Relaxed structures from a DFT study of these cases:
- Al on In's site with added H near the interface of amorphous Al2O3 on amorphous In3GaZn2O8
- Al on In's site near the interface of amorphous Al2O3 on amorphous In3GaZn2O8

They can include metastable forms and reference structures, such as a clean host or a free molecule. Learned potentials proposed many of the starting structures, and made any amorphous part.

A periodic cell (Al53Ga10In29O158Zn20, charge +1, net moment 1 μB), relaxed in r2SCAN:
270
Lattice="11 0 0 0 11 0 0 0 26.1985" pbc="T T T"
O 7.529 9.479 0.247
O 0.318 10.072 0.213
In 8.231 3.523 0.396
O 5.53 7.167 0.623
In 2.547 3.751 0.65
Zn 6.915 0.241 0.799
Zn 3.575 0.34 0.764
O 9.216 5.183 1.018
Ga 5.723 5.279 1.049
In 3.456 7.46 1.106
In 9.388 9.113 1.073
O 5.963 3.198 1.151
O 1.305 7.738 1.16
O 3.845 5.223 1.428
In 0.082 6.031 1.416
Zn 0.044 2.417 1.628
O 9.174 2.238 1.701
O 3.264 9.679 1.74
O 3.286 2.033 1.917
Zn 1.327 9.715 1.965
O 1.035 3.973 2.28
O 5.85 0.11 2.433
O 9.456 7.495 2.404
O 0.863 0.787 2.572
O 8.861 10.513 2.581
Zn 8.456 5.736 2.722
In 5.324 2.121 2.788
O 6.519 5.64 2.76
O 3.934 7.273 3.176
Zn 4.114 5.192 3.424
Ga 10.327 0.089 3.523
Ga 2.338 1.536 3.478
Zn 8.871 2.742 3.519
O 0.579 6.511 3.62
In 4.282 9.464 3.565
O 0.259 9.443 3.662
O 7.159 1.981 3.926
O 9.442 4.513 4.024
Ga 10.212 7.741 4.11
In 7.274 10.708 4.134
O 4.697 3.523 4.214
O 6.146 8.941 4.238
O 3.559 0.376 4.287
In 0.647 4.438 4.329
Zn 2.314 7.125 4.303
O 10.043 1.52 4.596
In 6.409 6.9 4.565
O 2.655 5.287 4.843
O 1.774 2.568 4.902
O 8.547 7.139 4.999
O 2.933 8.729 5.237
Zn 1.171 9.505 5.429
In 6.321 2.896 5.606
O 8.873 10.184 5.559
O 6.857 5.01 5.676
O 10.853 8.095 5.911
Zn 4.353 0.485 6.044
O 6.39 0.508 5.989
In 8.964 5.017 6.066
In 3.163 3.853 6.173
O 0.108 4.866 6.327
O 5.146 6.924 6.265
In 9.157 1.072 6.459
Zn 1.181 1.573 6.534
O 4.546 2.356 6.624
O 8.121 2.978 6.75
In 8.895 8.419 6.798
O 1.172 10.652 6.941
Zn 0.389 6.582 7.094
In 3.878 8.259 7.112
Zn 5.867 5.479 7.304
O 10.604 2.074 7.462
O 4.356 10.287 7.621
O 9.347 6.462 7.672
O 2.15 2.813 7.754
O 1.772 7.772 7.914
O 7.182 8.751 7.912
In 6.473 10.768 7.995
O 4.195 4.679 8.065
Ga 0.935 9.48 8.315
O 8.385 0.584 8.386
In 4.027 2.51 8.701
In 7.783 2.805 8.829
O 6.842 4.87 8.935
O 10.192 9.196 8.934
O 5.978 1.695 8.957
In 0.402 3.045 9.061
O 4.41 7.981 9.199
Zn 8.644 5.691 9.293
O 9.463 3.928 9.696
Zn 2.247 7.491 9.841
In 6.582 8.09 9.774
O 1.883 9.62 9.925
In 4.034 10.044 9.888
O 3.365 1.008 9.978
In 4.801 5.221 10.01
In 9.335 0.114 10.158
O 10.961 1.336 10.292
O 6.162 10.107 10.267
O 1.799 3.805 10.411
O 8.491 7.247 10.54
Ga 10.143 8.127 10.529
Zn 1.604 0.49 10.632
O 0.486 6.915 10.676
O 4.629 3.265 10.751
Zn 5.965 1.581 10.929
O 8.001 1.746 10.863
O 3.177 6.287 11.043
O 5.982 6.535 11.126
Ga 2.993 2.886 11.587
O 9.823 9.631 11.621
In 9.126 3.198 11.734
In 1.352 5.331 11.857
O 3.949 9.458 12.051
O 2.212 1.368 12.307
Zn 7.694 6.591 12.308
In 4.479 7.357 12.34
O 10.88 3.694 12.534
O 5.522 1.045 12.7
O 7.975 4.697 12.666
Zn 5.747 10.154 12.819
O 2.842 4.162 12.914
O 6.284 8.252 13.096
O 10.222 0.894 13.323
Ga 10.364 9.965 13.388
Ga 0.955 1.528 13.592
In 2.589 9.476 13.635
O 0.621 8.583 13.703
O 0.64 5.769 13.852
O 8.281 7.618 13.878
O 3.331 7.477 13.988
Ga 5.964 1.991 14.172
O 5.692 3.812 14.187
Al 10.915 4.226 14.208
Al 7.528 4.198 14.309
O 7.805 2.384 14.358
Zn 3.867 4.42 14.424
O 1.435 10.974 14.531
O 0.882 2.88 14.805
Al 0.669 7.19 14.833
Al 6.957 8.468 14.811
O 6.419 10.191 14.766
O 9.406 10.023 14.943
O 9.414 4.468 15.109
In 9.18 1.106 15.312
O 7.216 5.568 15.453
O 3.099 9.364 15.712
O 10.135 7.271 15.78
Al 3.594 7.605 15.836
O 5.287 1.519 15.883
O 4.023 5.765 15.909
O 5.639 7.669 15.893
Al 8.894 5.996 15.964
O 1.851 6.853 16.095
O 3.005 3.517 16.276
Al 9.706 8.949 16.296
Al 1.84 10.495 16.261
Al 6.16 10.998 16.298
Al 5.722 5.838 16.431
O 7.972 8.454 16.509
Al 1.224 2.638 16.583
Al 2.322 5.198 16.678
O 7.806 0.415 16.817
O 10.387 2.071 16.762
O 2.055 1.119 16.859
Al 4.535 2.82 16.94
O 0.287 9.682 16.901
O 0.617 4.347 16.99
O 5.685 4.158 17.254
Al 9.769 3.646 17.368
O 5.474 9.82 17.413
Al 6.502 8.26 17.506
O 8.872 5.222 17.57
O 8.032 2.916 17.793
O 3.807 7.734 17.832
O 6.563 6.418 17.981
Al 7.237 4.471 18.113
O 2.568 10.239 18.194
Al 4.056 9.385 18.346
Al 7.882 1.268 18.358
O 4.183 1.985 18.427
O 2.501 5.323 18.427
Al 0.802 9.628 18.648
Al 2.512 1.114 18.704
O 1.412 2.6 18.724
Al 2.671 6.97 18.958
Al 1.076 4.398 19.103
O 6.443 0.63 19.169
O 10.193 3.53 19.166
O 1.295 8.018 19.16
O 6.813 8.562 19.247
O 10.11 9.122 19.246
O 9.297 0.915 19.365
O 0.775 0.236 19.51
Al 10.857 1.874 19.492
O 0.015 5.788 19.455
Al 7.178 6.829 19.714
O 7.466 4.768 19.868
Al 9.402 5.07 19.946
Al 10.627 7.471 19.915
Al 5.038 1.564 19.966
O 8.89 6.841 20.043
O 4.494 9.373 20.131
Al 6.342 10.018 20.29
Al 9.432 10.378 20.255
O 3.302 0.905 20.399
O 3.395 6.799 20.548
O 1.812 4.322 20.886
O 5.89 6.418 20.879
O 5.872 2.859 20.96
O 7.931 10.245 21.072
O 0.422 1.93 21.228
Al 6.091 4.66 21.323
Al 4.785 7.79 21.308
Al 0.927 0.217 21.438
O 5.519 0.389 21.38
O 2.039 9.841 21.529
Al 3.754 10.505 21.481
O 9.799 4.657 21.625
Al 2.903 5.515 21.645
O 0.104 7.466 21.628
O 10.384 10.428 21.714
O 6.127 8.816 21.962
Al 1.331 3.113 22.084
O 4.321 4.595 22.207
Al 6.464 1.701 22.302
Al 1.657 8.18 22.391
Al 0.061 5.782 22.525
O 3.579 8.291 22.586
O 8.128 2.303 22.684
Al 7.513 9.597 22.66
O 7.14 4.868 22.827
O 1.838 6.321 22.796
O 2.722 2.43 23.001
Al 8.777 4.104 22.969
O 0.597 4.062 23.328
O 3.936 10.926 23.293
O 0.971 0.444 23.41
Al 10.414 10.022 23.416
Al 4.098 3.418 23.517
O 8.939 8.92 23.467
O 6.98 0.1 23.565
O 5.542 2.402 23.685
O 9.77 5.902 23.768
Al 2.603 0.873 23.872
O 0.707 8.832 23.861
O 4.951 6.441 24.08
Al 6.502 5.77 24.235
Al 4.089 7.91 24.216
Al 8.501 1.513 24.258
Al 9.195 7.396 24.417
Al 5.363 10.806 24.35
O 9.793 0.332 24.564
O 9.303 3.365 24.596
O 7.499 7.128 24.84
O 5.331 9.102 24.82
Al 0.034 3.852 24.964
O 3.966 3.396 25.301
Al 0.487 0.61 25.365
O 2.764 8.044 25.351
O 2.305 0.614 25.548
Al 5.645 2.592 25.591
O 6.551 4.613 25.576
Al 0.973 8.416 25.624
O 7.419 1.791 25.652
O 5.146 0.768 25.832
O 10.22 7.773 25.797
Al 6.497 8.22 25.83
O 0.422 2.334 25.862
O 0.984 4.955 25.97

A periodic cell (Al53Ga10In29O158Zn20, charge +2), relaxed in HSE06:
270
Lattice="11 0 0 0 11 0 0 0 26.1985" pbc="T T T"
O 0.312 10.057 0.213
O 7.525 9.468 0.253
In 8.239 3.527 0.388
O 5.521 7.179 0.604
In 2.576 3.761 0.653
Zn 6.898 0.228 0.779
Zn 3.579 0.343 0.764
O 9.24 5.17 1.02
Ga 5.734 5.301 1.036
O 5.985 3.209 1.137
In 3.463 7.472 1.099
O 1.313 7.715 1.145
In 9.379 9.1 1.059
O 3.863 5.228 1.424
In 0.097 6.016 1.404
Zn 0.062 2.434 1.603
O 9.192 2.258 1.693
O 3.268 9.675 1.748
O 3.304 2.039 1.925
Zn 1.331 9.704 1.949
O 1.056 3.985 2.283
O 5.851 0.14 2.433
O 9.482 7.5 2.392
O 0.872 0.803 2.555
O 8.872 10.496 2.58
O 6.529 5.671 2.747
Zn 8.47 5.747 2.705
In 5.355 2.143 2.763
O 3.935 7.275 3.166
Zn 4.108 5.171 3.411
Ga 10.344 0.103 3.478
Ga 2.344 1.537 3.471
Zn 8.889 2.735 3.511
O 0.589 6.515 3.626
In 4.267 9.456 3.572
O 0.272 9.459 3.659
O 7.173 1.99 3.922
O 9.454 4.513 4.013
Ga 10.231 7.756 4.089
In 7.27 10.716 4.104
O 4.709 3.503 4.204
O 6.139 8.954 4.205
O 3.488 0.327 4.31
In 0.656 4.45 4.321
Zn 2.331 7.11 4.3
In 6.408 6.918 4.537
O 10.054 1.497 4.591
O 1.78 2.574 4.896
O 2.673 5.274 4.853
O 8.538 7.154 4.967
O 2.948 8.697 5.265
Zn 1.192 9.503 5.423
In 6.325 2.897 5.586
O 8.802 10.208 5.59
O 6.857 5.006 5.658
O 6.349 0.521 5.941
O 10.824 8.129 5.901
Zn 4.332 0.494 6.032
In 8.958 5.03 6.018
In 3.165 3.833 6.163
O 0.09 4.882 6.306
O 5.245 6.997 6.298
In 9.169 1.09 6.442
Zn 1.19 1.573 6.526
O 4.557 2.364 6.628
O 8.116 2.978 6.747
In 8.844 8.421 6.74
O 1.211 10.65 6.939
Zn 0.367 6.609 7.055
In 3.903 8.264 7.12
Zn 5.886 5.479 7.285
O 10.619 2.032 7.483
O 9.313 6.484 7.618
O 4.399 10.286 7.641
O 2.161 2.82 7.757
O 1.769 7.783 7.913
In 6.489 10.817 7.913
O 4.21 4.686 8.041
O 7.241 8.845 7.991
Ga 0.952 9.494 8.31
O 8.38 0.61 8.372
In 4.039 2.507 8.693
In 7.792 2.8 8.818
O 5.987 1.684 8.971
In 0.416 3.037 9.047
O 6.84 4.874 8.952
O 10.224 9.239 8.978
Zn 8.666 5.671 9.222
O 4.455 7.994 9.198
O 9.476 3.913 9.68
Zn 2.189 7.511 9.838
In 6.581 8.123 9.789
O 1.909 9.637 9.917
In 4.049 10.051 9.883
O 3.383 1.006 9.968
In 4.787 5.254 9.965
In 9.362 0.101 10.107
O 10.951 1.355 10.324
O 1.772 3.817 10.416
O 8.488 7.226 10.495
Ga 10.13 8.144 10.537
O 6.132 10.05 10.493
Zn 1.623 0.52 10.639
O 4.607 3.31 10.719
O 0.459 6.926 10.708
O 8.024 1.731 10.849
Zn 5.979 1.713 10.953
O 3.152 6.29 10.989
O 5.945 6.558 11.156
Ga 2.988 2.936 11.593
O 9.81 9.642 11.63
In 9.235 3.096 11.699
In 1.333 5.335 11.855
Zn 7.703 6.309 12.082
O 3.934 9.427 12.085
O 2.224 1.413 12.309
In 4.396 7.337 12.308
O 10.915 3.686 12.548
Zn 5.767 10.256 12.606
O 5.512 1.14 12.707
O 8.042 4.569 12.665
O 2.873 4.229 12.904
O 6.226 8.326 13.155
O 10.264 0.903 13.375
Ga 10.39 9.992 13.38
O 7.578 7.811 13.456
Ga 1.005 1.53 13.633
O 0.624 8.595 13.725
In 2.612 9.456 13.684
O 0.6 5.781 13.834
O 3.357 7.461 14.007
Ga 5.968 1.992 14.224
O 5.725 3.826 14.222
Al 10.933 4.215 14.217
Al 7.564 4.168 14.331
O 7.803 2.358 14.421
Zn 3.886 4.417 14.443
O 1.477 10.97 14.545
O 0.92 2.894 14.824
Al 0.653 7.185 14.834
O 6.346 10.285 14.781
Al 6.837 8.605 14.943
O 9.355 9.982 14.89
O 9.423 4.44 15.1
In 9.17 1.079 15.336
O 7.268 5.621 15.411
O 10.066 7.266 15.719
O 3.074 9.326 15.743
O 5.279 1.549 15.93
O 4.038 5.76 15.939
Al 3.576 7.577 15.868
O 5.612 7.679 15.921
Al 8.934 5.92 16.005
O 1.832 6.815 16.085
O 3.013 3.521 16.297
Al 9.682 8.95 16.267
Al 1.839 10.484 16.289
Al 6.138 0.035 16.355
Al 5.756 5.835 16.421
O 7.925 8.502 16.476
Al 1.226 2.631 16.609
Al 2.319 5.181 16.704
O 7.808 0.402 16.841
O 10.388 2.053 16.753
O 2.055 1.112 16.874
O 0.255 9.672 16.893
Al 4.536 2.841 16.979
O 0.611 4.33 17.013
O 5.721 4.163 17.245
Al 9.777 3.594 17.423
O 5.461 9.811 17.43
Al 6.488 8.252 17.546
O 8.883 5.174 17.59
O 8.04 2.891 17.832
O 3.792 7.721 17.849
O 6.593 6.42 17.97
Al 7.247 4.445 18.14
O 2.549 10.225 18.188
Al 7.885 1.245 18.39
O 2.493 5.315 18.446
Al 4.038 9.373 18.359
O 4.179 2.002 18.456
Al 2.51 1.106 18.72
O 1.407 2.587 18.734
Al 0.782 9.616 18.653
Al 2.663 6.959 18.981
Al 1.077 4.384 19.128
O 6.432 0.617 19.17
O 10.2 3.508 19.201
O 1.284 8.006 19.154
O 6.812 8.544 19.265
O 10.106 9.108 19.257
O 9.307 0.899 19.378
O 0.775 0.221 19.52
Al 10.866 1.853 19.524
O 0.012 5.772 19.462
Al 7.181 6.808 19.729
O 7.466 4.767 19.88
Al 10.627 7.457 19.924
Al 5.036 1.55 19.986
Al 9.406 5.062 19.967
O 8.893 6.827 20.039
O 4.489 9.359 20.134
Al 6.334 10.002 20.308
Al 9.436 10.364 20.268
O 3.308 0.878 20.398
O 3.393 6.788 20.563
O 1.816 4.314 20.899
O 5.886 6.403 20.883
O 5.875 2.849 20.972
O 7.93 10.239 21.071
O 0.442 1.914 21.243
Al 6.083 4.648 21.347
Al 4.787 7.778 21.317
O 5.521 0.381 21.385
Al 0.929 0.2 21.455
O 2.036 9.827 21.534
Al 3.752 10.482 21.489
O 9.803 4.652 21.637
O 0.108 7.451 21.631
Al 2.904 5.508 21.663
O 10.384 10.42 21.723
O 6.129 8.814 21.952
Al 1.336 3.106 22.096
O 4.319 4.583 22.223
Al 6.475 1.69 22.313
Al 1.655 8.171 22.396
Al 0.063 5.774 22.532
O 3.579 8.296 22.584
O 8.131 2.311 22.696
Al 7.51 9.598 22.66
O 7.14 4.868 22.836
O 1.838 6.318 22.804
O 2.72 2.425 23.018
Al 8.782 4.119 22.986
O 0.599 4.062 23.33
O 3.933 10.926 23.289
O 0.974 0.429 23.414
Al 10.409 10.013 23.422
Al 4.103 3.401 23.526
O 8.934 8.918 23.464
O 6.978 0.101 23.554
O 5.542 2.387 23.691
O 9.759 5.897 23.761
Al 2.602 0.863 23.876
O 0.701 8.823 23.86
O 4.962 6.463 24.061
Al 6.503 5.781 24.234
Al 4.092 7.923 24.215
Al 8.523 1.532 24.262
Al 5.364 10.82 24.337
Al 9.197 7.395 24.409
O 9.796 0.329 24.56
O 9.316 3.364 24.602
O 7.502 7.136 24.832
O 5.335 9.116 24.808
Al 0.051 3.83 24.965
O 3.981 3.392 25.307
Al 0.491 0.592 25.359
O 2.77 8.05 25.35
O 2.306 0.593 25.547
O 7.427 1.799 25.644
Al 5.658 2.587 25.589
O 6.565 4.638 25.583
Al 0.972 8.409 25.62
O 5.155 0.766 25.83
O 0.428 2.312 25.848
O 10.218 7.773 25.788
Al 6.494 8.224 25.812
O 1 4.921 25.977

A periodic cell (Al53Ga10In29O158Zn20, charge +1, net moment 1 μB), relaxed in HSE06:
270
Lattice="11 0 0 0 11 0 0 0 26.1985" pbc="T T T"
O 7.529 9.468 0.25
O 0.313 10.062 0.216
In 8.241 3.527 0.391
O 5.525 7.189 0.613
In 2.581 3.758 0.664
Zn 6.899 0.226 0.78
Zn 3.574 0.341 0.76
O 9.244 5.165 1.036
Ga 5.739 5.309 1.043
O 5.984 3.203 1.134
In 3.461 7.474 1.101
O 1.308 7.716 1.141
In 9.38 9.093 1.067
O 3.868 5.228 1.429
In 0.102 6.01 1.414
Zn 0.064 2.419 1.615
O 9.191 2.26 1.7
O 3.267 9.677 1.753
O 3.301 2.03 1.929
Zn 1.328 9.704 1.96
O 1.06 3.973 2.291
O 5.863 0.133 2.434
O 9.489 7.492 2.397
O 0.876 0.795 2.58
O 8.879 10.486 2.594
Zn 8.478 5.733 2.73
In 5.36 2.134 2.765
O 6.535 5.673 2.752
O 3.922 7.275 3.167
Zn 4.114 5.167 3.424
Ga 10.346 0.085 3.509
Ga 2.354 1.533 3.491
Zn 8.892 2.721 3.527
O 0.594 6.502 3.623
In 4.264 9.448 3.583
O 0.28 9.446 3.675
O 7.171 1.978 3.932
O 9.457 4.499 4.037
Ga 10.236 7.741 4.1
In 7.276 10.711 4.129
O 4.723 3.498 4.196
O 6.14 8.949 4.213
O 3.52 0.333 4.317
In 0.659 4.44 4.334
Zn 2.331 7.099 4.319
O 10.046 1.485 4.61
In 6.421 6.912 4.559
O 1.783 2.565 4.918
O 2.679 5.26 4.863
O 8.547 7.147 4.975
O 2.937 8.698 5.27
Zn 1.181 9.493 5.461
In 6.325 2.897 5.595
O 8.827 10.197 5.603
O 6.869 5.005 5.669
O 10.832 8.103 5.909
Zn 4.365 0.487 6.05
O 6.383 0.513 5.977
In 8.969 5.003 6.06
In 3.147 3.839 6.212
O 0.105 4.895 6.312
O 5.204 6.962 6.278
In 9.173 1.078 6.479
Zn 1.183 1.571 6.563
O 4.557 2.366 6.631
O 8.108 2.965 6.757
In 8.866 8.407 6.76
O 1.159 10.647 6.971
Zn 0.37 6.604 7.103
In 3.898 8.257 7.126
Zn 5.879 5.474 7.297
O 10.602 2.126 7.455
O 4.412 10.271 7.633
O 9.315 6.467 7.655
O 2.167 2.793 7.797
O 1.764 7.779 7.938
O 7.23 8.79 7.963
In 6.506 10.78 7.96
O 4.198 4.677 8.052
O 8.4 0.596 8.413
Ga 0.943 9.487 8.357
In 4.055 2.478 8.709
In 7.785 2.806 8.834
O 6.841 4.857 8.932
O 6.002 1.667 8.981
O 10.215 9.222 9.007
In 0.4 3.028 9.091
O 4.447 7.971 9.18
Zn 8.63 5.698 9.287
O 9.456 3.934 9.7
In 6.596 8.074 9.779
Zn 2.215 7.512 9.88
O 1.929 9.61 9.944
In 4.084 9.999 9.918
O 3.441 0.951 9.967
In 4.74 5.247 9.988
In 9.355 0.13 10.189
O 0.019 1.28 10.246
O 1.747 3.857 10.433
O 6.188 10.027 10.426
Zn 1.681 0.497 10.64
O 8.484 7.23 10.589
Ga 10.12 8.143 10.57
O 4.586 3.286 10.723
O 0.464 6.94 10.728
O 8.032 1.781 10.878
Zn 5.965 1.577 10.95
O 3.167 6.318 11.063
O 5.944 6.523 11.088
Ga 2.964 2.978 11.6
In 9.078 3.294 11.736
O 9.792 9.633 11.677
In 1.323 5.376 11.898
O 3.992 9.4 12.089
O 2.23 1.438 12.293
Zn 7.616 6.59 12.345
In 4.521 7.327 12.383
O 10.827 3.749 12.547
O 5.578 0.963 12.697
O 7.913 4.718 12.725
Zn 5.873 10.051 12.725
O 2.84 4.239 12.924
O 6.446 8.07 13.151
O 10.302 0.861 13.396
Ga 10.416 9.961 13.421
Ga 1.025 1.516 13.633
O 0.666 8.591 13.749
In 2.66 9.439 13.682
O 0.609 5.79 13.891
O 3.389 7.46 14.027
Ga 5.962 1.903 14.176
O 5.653 3.71 14.173
Al 10.905 4.23 14.232
Al 7.468 4.126 14.342
O 7.801 2.333 14.353
O 8.403 7.208 14.364
Zn 3.858 4.358 14.468
O 1.558 10.976 14.537
O 0.916 2.899 14.798
O 6.423 10.111 14.755
Al 0.678 7.198 14.888
Al 6.984 8.405 14.875
O 9.381 9.964 14.93
O 9.405 4.439 15.138
In 9.191 1.086 15.316
O 7.132 5.422 15.52
O 3.12 9.336 15.757
O 5.297 1.464 15.897
O 4.016 5.74 15.942
Al 8.833 6.038 15.859
O 10.182 7.297 15.877
Al 3.607 7.578 15.872
O 5.662 7.627 15.937
O 1.872 6.843 16.121
O 3.024 3.495 16.286
Al 9.707 8.965 16.347
Al 1.875 10.492 16.284
Al 6.183 10.941 16.289
Al 5.689 5.8 16.498
Al 1.223 2.639 16.589
O 7.971 8.503 16.583
O 10.387 2.092 16.73
Al 2.333 5.183 16.698
O 7.815 0.413 16.806
O 2.047 1.12 16.876
O 0.293 9.718 16.904
Al 4.547 2.781 16.957
O 0.638 4.351 16.977
Al 9.765 3.692 17.304
O 5.66 4.129 17.326
O 5.485 9.8 17.429
O 8.862 5.258 17.52
Al 6.5 8.238 17.545
O 8.043 2.927 17.769
O 3.817 7.721 17.856
O 6.553 6.403 18.012
Al 7.26 4.483 18.095
O 2.574 10.241 18.199
Al 7.884 1.283 18.342
Al 4.058 9.379 18.348
O 4.177 1.953 18.438
O 2.498 5.319 18.444
Al 0.806 9.636 18.649
Al 2.507 1.115 18.718
O 1.411 2.607 18.724
Al 2.664 6.966 18.968
O 10.197 3.55 19.13
Al 1.066 4.4 19.101
O 6.455 0.639 19.168
O 1.296 8.026 19.158
O 10.114 9.13 19.236
O 9.303 0.924 19.346
O 6.796 8.539 19.279
O 0.779 0.246 19.505
Al 10.853 1.891 19.478
O 0.021 5.795 19.458
Al 7.183 6.806 19.733
O 7.48 4.771 19.863
Al 9.408 5.075 19.933
Al 10.627 7.476 19.91
Al 5.043 1.557 19.973
O 8.897 6.843 20.043
O 4.491 9.379 20.132
Al 9.438 10.392 20.241
Al 6.342 10.017 20.29
O 3.295 0.908 20.415
O 3.401 6.798 20.553
O 1.81 4.329 20.892
O 5.895 6.409 20.902
O 5.873 2.858 20.97
O 7.937 10.249 21.058
O 0.425 1.938 21.217
Al 6.095 4.653 21.334
Al 4.793 7.792 21.305
Al 0.933 0.225 21.423
O 5.524 0.392 21.376
O 2.037 9.844 21.529
Al 3.753 10.502 21.478
O 9.807 4.656 21.613
Al 2.906 5.517 21.65
O 0.108 7.472 21.622
O 10.388 10.44 21.699
O 6.128 8.829 21.958
Al 1.328 3.118 22.081
O 4.318 4.593 22.223
Al 6.475 1.702 22.305
Al 1.657 8.182 22.384
Al 0.061 5.785 22.506
O 3.58 8.295 22.581
Al 7.516 9.61 22.645
O 8.132 2.319 22.692
O 7.143 4.869 22.836
O 1.834 6.326 22.79
O 2.712 2.437 23.015
Al 8.793 4.133 22.975
O 0.591 4.066 23.325
O 3.934 10.935 23.283
O 0.968 0.445 23.401
O 8.942 8.933 23.448
Al 10.418 10.031 23.399
O 6.979 0.107 23.549
Al 4.1 3.409 23.521
O 5.541 2.393 23.689
O 9.753 5.911 23.736
Al 2.597 0.869 23.863
O 0.705 8.838 23.855
O 4.962 6.463 24.085
Al 6.506 5.784 24.233
Al 4.09 7.925 24.212
Al 8.523 1.54 24.256
Al 5.365 10.822 24.329
Al 9.198 7.41 24.392
O 9.797 0.335 24.551
O 9.317 3.373 24.6
O 7.504 7.146 24.823
O 5.33 9.121 24.81
Al 0.057 3.825 24.963
O 3.98 3.392 25.307
Al 0.489 0.591 25.355
O 2.768 8.053 25.351
O 2.306 0.591 25.535
O 7.429 1.802 25.641
Al 5.656 2.584 25.588
O 6.574 4.65 25.592
Al 0.969 8.415 25.616
O 5.155 0.764 25.827
O 10.215 7.78 25.777
Al 6.493 8.227 25.809
O 0.424 2.308 25.853
O 1.002 4.915 25.982
